Relaxed surfaces of CaCu3Al2 (P6/mmm)

Miller indices refer to the conventional cell with roughly a = 9.0 Å, c = 4.1 Å. A slab's termination, or an adsorbate's site, needn't be the most stable one. Unless it was free, the lattice is the bulk crystal's, which may come from another functional.

A (11-20) slab (12 Al, 6 Ca and 18 Cu atoms), relaxed in r2SCAN with the first 18 atoms held:
36
Lattice="4.1089 0 0 0 15.5929 0 0 0 22.5263" pbc="T T F"
Cu 0 7.796 6.531
Cu 0 2.632 6.564
Cu 0 12.961 6.564
Al 2.054 6.428 6.877
Al 2.054 9.165 6.877
Al 2.054 1.344 7.047
Al 2.054 14.248 7.047
Cu 2.054 3.849 7.115
Cu 2.054 11.744 7.115
Cu 0 0 7.531
Cu 0 5.215 7.568
Cu 0 10.378 7.568
Cu 2.054 0 9.265
Ca 0 2.599 9.265
Al 2.054 5.096 9.265
Ca 0 7.796 9.265
Al 2.054 10.497 9.265
Ca 0 12.994 9.265
Cu 0 0 10.776
Cu 0 5.198 10.806
Cu 0 10.395 10.806
Al 2.054 1.343 11.434
Al 2.054 14.25 11.434
Cu 2.054 3.905 11.487
Cu 2.054 11.688 11.487
Al 2.054 6.412 11.6
Al 2.054 9.181 11.6
Cu 0 2.616 12.233
Cu 0 7.796 12.213
Cu 0 12.977 12.233
Cu 2.054 7.796 13.609
Al 2.054 2.706 13.703
Al 2.054 12.887 13.703
Ca 0 0 13.754
Ca 0 5.239 13.833
Ca 0 10.354 13.833

A (11-20) slab with H added as an adsorbate (24 Al, 12 Ca, 36 Cu and 1 H atoms), relaxed in r2SCAN with the first 36 atoms held:
73
Lattice="8.2177 0 0 0 15.5929 0 0 0 22.5263" pbc="T T F"
Cu 0 7.796 6.531
Cu 4.109 7.796 6.531
Cu 0 2.632 6.564
Cu 4.109 2.632 6.564
Cu 0 12.961 6.564
Cu 4.109 12.961 6.564
Al 2.054 6.428 6.877
Al 6.163 6.428 6.877
Al 2.054 9.165 6.877
Al 6.163 9.165 6.877
Al 2.054 1.344 7.047
Al 6.163 1.344 7.047
Al 2.054 14.248 7.047
Al 6.163 14.248 7.047
Cu 2.054 3.849 7.115
Cu 6.163 3.849 7.115
Cu 2.054 11.744 7.115
Cu 6.163 11.744 7.115
Cu 0 0 7.531
Cu 4.109 0 7.531
Cu 0 5.215 7.568
Cu 4.109 5.215 7.568
Cu 0 10.378 7.568
Cu 4.109 10.378 7.568
Cu 2.054 0 9.265
Cu 6.163 0 9.265
Ca 0 2.599 9.265
Ca 4.109 2.599 9.265
Al 2.054 5.096 9.265
Al 6.163 5.096 9.265
Ca 0 7.796 9.265
Ca 4.109 7.796 9.265
Al 2.054 10.497 9.265
Al 6.163 10.497 9.265
Ca 0 12.994 9.265
Ca 4.109 12.994 9.265
Cu 0 0 10.764
Cu 4.109 0 10.764
Cu 4.116 5.209 10.792
Cu 8.21 5.209 10.792
Cu 0.006 10.393 10.824
Cu 4.103 10.393 10.824
Al 2.054 1.34 11.418
Al 6.163 1.347 11.412
Al 2.054 14.245 11.435
Al 6.163 14.228 11.404
Cu 2.054 3.902 11.487
Cu 6.163 3.909 11.471
Al 6.163 9.131 11.493
Cu 6.163 11.65 11.525
Cu 2.054 11.692 11.453
Al 2.054 6.4 11.592
Al 2.054 9.199 11.648
Al 6.163 6.431 11.683
Cu -0.001 2.599 12.228
Cu 4.11 2.599 12.228
Cu 0.009 7.785 12.168
Cu 4.1 7.785 12.168
Cu 0.002 12.951 12.242
Cu 4.107 12.951 12.242
Cu 2.054 7.766 13.596
Al 2.054 2.685 13.687
Al 6.163 2.707 13.682
Cu 6.163 7.94 13.653
Al 2.054 12.809 13.675
Al 6.163 12.913 13.681
Ca 4.116 15.582 13.717
Ca 8.21 15.582 13.717
Ca 0.014 5.201 13.798
Ca 4.095 5.201 13.798
Ca 4.226 10.295 13.868
Ca 8.1 10.295 13.868
H 6.163 9.105 14.766

A (11-20) slab with H added as an adsorbate (24 Al, 12 Ca, 36 Cu and 1 H atoms), relaxed in r2SCAN with the first 36 atoms held:
73
Lattice="8.2177 0 0 0 15.5929 0 0 0 22.5263" pbc="T T F"
Cu 0 7.796 6.531
Cu 4.109 7.796 6.531
Cu 0 2.632 6.564
Cu 4.109 2.632 6.564
Cu 0 12.961 6.564
Cu 4.109 12.961 6.564
Al 2.054 6.428 6.877
Al 6.163 6.428 6.877
Al 2.054 9.165 6.877
Al 6.163 9.165 6.877
Al 2.054 1.344 7.047
Al 6.163 1.344 7.047
Al 2.054 14.248 7.047
Al 6.163 14.248 7.047
Cu 2.054 3.849 7.115
Cu 6.163 3.849 7.115
Cu 2.054 11.744 7.115
Cu 6.163 11.744 7.115
Cu 0 0 7.531
Cu 4.109 0 7.531
Cu 0 5.215 7.568
Cu 4.109 5.215 7.568
Cu 0 10.378 7.568
Cu 4.109 10.378 7.568
Cu 2.054 0 9.265
Cu 6.163 0 9.265
Ca 0 2.599 9.265
Ca 4.109 2.599 9.265
Al 2.054 5.096 9.265
Al 6.163 5.096 9.265
Ca 0 7.796 9.265
Ca 4.109 7.796 9.265
Al 2.054 10.497 9.265
Al 6.163 10.497 9.265
Ca 0 12.994 9.265
Ca 4.109 12.994 9.265
Cu 0.002 0.015 10.802
Cu 4.107 0.015 10.802
Cu 4.112 5.198 10.804
Cu 8.215 5.198 10.804
Cu 4.11 10.398 10.797
Cu 8.216 10.398 10.797
Al 2.054 1.367 11.385
Al 6.163 1.353 11.431
Al 6.163 14.249 11.42
Al 2.054 14.261 11.436
Cu 2.054 3.88 11.453
Cu 6.163 3.896 11.483
Cu 2.054 11.693 11.486
Cu 6.163 11.687 11.488
Al 2.054 6.4 11.597
Al 6.163 6.392 11.626
Al 2.054 9.173 11.579
Al 6.163 9.178 11.6
Cu 4.112 7.785 12.204
Cu 8.215 7.785 12.204
Cu 0 12.992 12.233
Cu 4.109 12.992 12.233
Cu 0.008 2.601 12.259
Cu 4.101 2.601 12.259
Cu 2.054 7.808 13.589
Cu 6.163 7.805 13.604
Al 2.054 2.677 13.696
Al 6.163 2.718 13.703
Al 2.054 12.898 13.692
Al 6.163 12.892 13.692
Ca 4.11 -0.001 13.758
Ca 8.217 -0.001 13.758
Ca 0.068 5.196 13.83
Ca 4.041 5.196 13.83
Ca 0.008 10.372 13.804
Ca 4.101 10.372 13.804
H 2.054 4.065 14.72

A (11-20) slab with N added as an adsorbate (24 Al, 12 Ca, 36 Cu and 1 N atoms), relaxed in r2SCAN with the first 36 atoms held:
73
Lattice="8.2177 0 0 0 15.5929 0 0 0 22.5263" pbc="T T F"
Cu 0 7.796 6.531
Cu 4.109 7.796 6.531
Cu 0 2.632 6.564
Cu 4.109 2.632 6.564
Cu 0 12.961 6.564
Cu 4.109 12.961 6.564
Al 2.054 6.428 6.877
Al 6.163 6.428 6.877
Al 2.054 9.165 6.877
Al 6.163 9.165 6.877
Al 2.054 1.344 7.047
Al 6.163 1.344 7.047
Al 2.054 14.248 7.047
Al 6.163 14.248 7.047
Cu 2.054 3.849 7.115
Cu 6.163 3.849 7.115
Cu 2.054 11.744 7.115
Cu 6.163 11.744 7.115
Cu 0 0 7.531
Cu 4.109 0 7.531
Cu 0 5.215 7.568
Cu 4.109 5.215 7.568
Cu 0 10.378 7.568
Cu 4.109 10.378 7.568
Cu 2.054 0 9.265
Cu 6.163 0 9.265
Ca 0 2.599 9.265
Ca 4.109 2.599 9.265
Al 2.054 5.096 9.265
Al 6.163 5.096 9.265
Ca 0 7.796 9.265
Ca 4.109 7.796 9.265
Al 2.054 10.497 9.265
Al 6.163 10.497 9.265
Ca 0 12.994 9.265
Ca 4.109 12.994 9.265
Cu 4.116 -0.001 10.776
Cu 0.006 5.195 10.803
Cu 4.102 5.195 10.803
Cu 4.129 10.392 10.813
Cu 8.198 10.392 10.813
Cu 8.211 15.591 10.776
Al 6.163 1.422 11.335
Al 2.054 1.346 11.422
Cu 6.163 3.924 11.433
Cu 2.054 3.895 11.486
Cu 2.054 11.64 11.476
Cu 6.163 11.718 11.505
Al 2.055 14.248 11.457
Al 2.054 6.408 11.583
Al 6.163 6.411 11.609
Al 2.054 9.161 11.575
Al 6.163 9.179 11.601
Al 6.163 14.288 11.632
Cu 4.116 2.591 12.247
Cu 8.211 2.592 12.246
Cu 0 7.79 12.196
Cu 4.109 7.79 12.196
Cu 0.041 12.873 12.181
Cu 4.069 12.872 12.182
N 6.162 14.609 13.547
Al 6.164 2.843 13.644
Cu 2.054 7.785 13.597
Cu 6.163 7.808 13.6
Al 2.054 2.725 13.695
Al 2.054 12.84 13.711
Ca 4.151 0 13.796
Ca 8.172 0.002 13.796
Ca 0.013 5.256 13.831
Ca 4.092 5.255 13.831
Al 6.162 12.789 13.785
Ca 4.108 10.293 13.856
Ca 8.215 10.296 13.854

A (11-20) slab with N added as an adsorbate (24 Al, 12 Ca, 36 Cu and 1 N atoms), relaxed in r2SCAN with the first 36 atoms held:
73
Lattice="8.2177 0 0 0 15.5929 0 0 0 22.5263" pbc="T T F"
Cu 0 7.796 6.531
Cu 4.109 7.796 6.531
Cu 0 2.632 6.564
Cu 4.109 2.632 6.564
Cu 0 12.961 6.564
Cu 4.109 12.961 6.564
Al 2.054 6.428 6.877
Al 6.163 6.428 6.877
Al 2.054 9.165 6.877
Al 6.163 9.165 6.877
Al 2.054 1.344 7.047
Al 6.163 1.344 7.047
Al 2.054 14.248 7.047
Al 6.163 14.248 7.047
Cu 2.054 3.849 7.115
Cu 6.163 3.849 7.115
Cu 2.054 11.744 7.115
Cu 6.163 11.744 7.115
Cu 0 0 7.531
Cu 4.109 0 7.531
Cu 0 5.215 7.568
Cu 4.109 5.215 7.568
Cu 0 10.378 7.568
Cu 4.109 10.378 7.568
Cu 2.054 0 9.265
Cu 6.163 0 9.265
Ca 0 2.599 9.265
Ca 4.109 2.599 9.265
Al 2.054 5.096 9.265
Al 6.163 5.096 9.265
Ca 0 7.796 9.265
Ca 4.109 7.796 9.265
Al 2.054 10.497 9.265
Al 6.163 10.497 9.265
Ca 0 12.994 9.265
Ca 4.109 12.994 9.265
Cu -0.001 -0.001 10.793
Cu 4.11 -0.001 10.793
Cu 4.114 5.213 10.811
Cu 8.213 5.213 10.811
Cu 0.004 10.374 10.752
Cu 4.105 10.374 10.752
Cu 6.163 11.771 11.324
Al 6.163 1.326 11.437
Al 2.054 1.354 11.419
Al 6.163 14.248 11.405
Al 2.054 14.259 11.412
Cu 2.054 3.914 11.484
Cu 6.163 3.908 11.516
Cu 2.054 11.68 11.506
Al 2.054 6.426 11.579
Al 6.163 6.432 11.575
Al 2.054 9.162 11.576
Al 6.163 9.371 11.945
Cu 0 2.605 12.233
Cu 4.109 2.605 12.233
Cu 4.134 7.812 12.214
Cu 8.193 7.812 12.214
Cu 0.018 13.053 12.212
Cu 4.091 13.053 12.212
N 6.163 10.762 13.317
Cu 2.054 7.774 13.601
Al 6.163 12.639 13.603
Al 2.054 2.7 13.688
Al 6.163 2.664 13.703
Cu 6.163 7.549 13.668
Al 2.054 12.917 13.705
Ca 4.112 15.582 13.745
Ca 8.215 15.582 13.745
Ca 4.11 5.209 13.822
Ca 8.216 5.209 13.822
Ca 0.116 10.337 13.893
Ca 3.993 10.337 13.893

A (11-20) slab (24 Al, 12 Ca and 36 Cu atoms), relaxed in HSE06+D4 with the first 36 atoms held:
72
Lattice="8.2177 0 0 0 15.5929 0 0 0 22.5263" pbc="T T F"
Cu 0 7.796 6.531
Cu 4.109 7.796 6.531
Cu 0 2.632 6.564
Cu 4.109 2.632 6.564
Cu 0 12.961 6.564
Cu 4.109 12.961 6.564
Al 2.054 6.428 6.877
Al 6.163 6.428 6.877
Al 2.054 9.165 6.877
Al 6.163 9.165 6.877
Al 2.054 1.344 7.047
Al 6.163 1.344 7.047
Al 2.054 14.248 7.047
Al 6.163 14.248 7.047
Cu 2.054 3.849 7.115
Cu 6.163 3.849 7.115
Cu 2.054 11.744 7.115
Cu 6.163 11.744 7.115
Cu 0 0 7.531
Cu 4.109 0 7.531
Cu 0 5.215 7.568
Cu 4.109 5.215 7.568
Cu 0 10.378 7.568
Cu 4.109 10.378 7.568
Cu 2.054 0 9.265
Cu 6.163 0 9.265
Ca 0 2.599 9.265
Ca 4.109 2.599 9.265
Al 2.054 5.096 9.265
Al 6.163 5.096 9.265
Ca 0 7.796 9.265
Ca 4.109 7.796 9.265
Al 2.054 10.497 9.265
Al 6.163 10.497 9.265
Ca 0 12.994 9.265
Ca 4.109 12.994 9.265
Cu 0 0 10.774
Cu 4.109 0 10.774
Cu 0 5.211 10.791
Cu 4.109 5.211 10.791
Cu 0 10.382 10.791
Cu 4.109 10.382 10.791
Al 2.054 1.352 11.418
Al 6.163 1.352 11.418
Al 2.054 14.241 11.418
Al 6.163 14.241 11.418
Cu 2.054 3.902 11.465
Cu 6.163 3.902 11.465
Cu 2.054 11.691 11.465
Cu 6.163 11.691 11.465
Al 2.054 6.431 11.577
Al 6.163 6.431 11.577
Al 2.054 9.162 11.577
Al 6.163 9.162 11.577
Cu 0 2.581 12.204
Cu 4.109 2.581 12.204
Cu 0 7.796 12.17
Cu 4.109 7.796 12.17
Cu 0 13.012 12.204
Cu 4.109 13.012 12.204
Cu 2.054 7.796 13.648
Cu 6.163 7.796 13.648
Al 2.054 2.688 13.693
Al 6.163 2.688 13.693
Al 2.054 12.905 13.693
Al 6.163 12.905 13.693
Ca 0 0 13.759
Ca 4.109 0 13.759
Ca 0 5.209 13.814
Ca 4.109 5.209 13.814
Ca 0 10.384 13.814
Ca 4.109 10.384 13.814

A (11-20) slab with N added as an adsorbate (24 Al, 12 Ca, 36 Cu and 1 N atoms), relaxed in HSE06+D4 with the first 36 atoms held:
73
Lattice="8.2177 0 0 0 15.5929 0 0 0 22.5263" pbc="T T F"
Cu 0 7.796 6.531
Cu 4.109 7.796 6.531
Cu 0 2.632 6.564
Cu 4.109 2.632 6.564
Cu 0 12.961 6.564
Cu 4.109 12.961 6.564
Al 2.054 6.428 6.877
Al 6.163 6.428 6.877
Al 2.054 9.165 6.877
Al 6.163 9.165 6.877
Al 2.054 1.344 7.047
Al 6.163 1.344 7.047
Al 2.054 14.248 7.047
Al 6.163 14.248 7.047
Cu 2.054 3.849 7.115
Cu 6.163 3.849 7.115
Cu 2.054 11.744 7.115
Cu 6.163 11.744 7.115
Cu 0 0 7.531
Cu 4.109 0 7.531
Cu 0 5.215 7.568
Cu 4.109 5.215 7.568
Cu 0 10.378 7.568
Cu 4.109 10.378 7.568
Cu 2.054 0 9.265
Cu 6.163 0 9.265
Ca 0 2.599 9.265
Ca 4.109 2.599 9.265
Al 2.054 5.096 9.265
Al 6.163 5.096 9.265
Ca 0 7.796 9.265
Ca 4.109 7.796 9.265
Al 2.054 10.497 9.265
Al 6.163 10.497 9.265
Ca 0 12.994 9.265
Ca 4.109 12.994 9.265
Cu 4.117 5.228 10.804
Cu 8.21 5.228 10.804
Cu 0.001 10.367 10.75
Cu 4.108 10.367 10.75
Cu 0.002 15.591 10.797
Cu 4.107 15.591 10.797
Cu 6.163 11.783 11.303
Al 6.163 1.321 11.438
Al 2.054 1.366 11.404
Al 2.054 14.255 11.419
Al 6.163 14.251 11.398
Cu 2.054 3.913 11.462
Cu 6.163 3.898 11.493
Al 2.054 6.446 11.547
Cu 2.054 11.677 11.494
Al 6.163 6.444 11.574
Al 2.054 9.141 11.561
Al 6.163 9.381 11.948
Cu -0.001 2.583 12.209
Cu 4.11 2.583 12.209
Cu 4.139 7.815 12.183
Cu 8.188 7.815 12.183
Cu 0.015 13.061 12.183
Cu 4.094 13.061 12.183
N 6.163 10.743 13.337
Cu 2.054 7.744 13.647
Al 6.163 12.613 13.597
Al 2.054 2.677 13.686
Al 6.163 2.658 13.706
Cu 6.163 7.547 13.718
Al 2.054 12.921 13.715
Ca 0.012 5.188 13.825
Ca 4.097 5.188 13.825
Ca 0 15.572 13.767
Ca 4.109 15.572 13.767
Ca 0.117 10.339 13.895
Ca 3.992 10.339 13.895
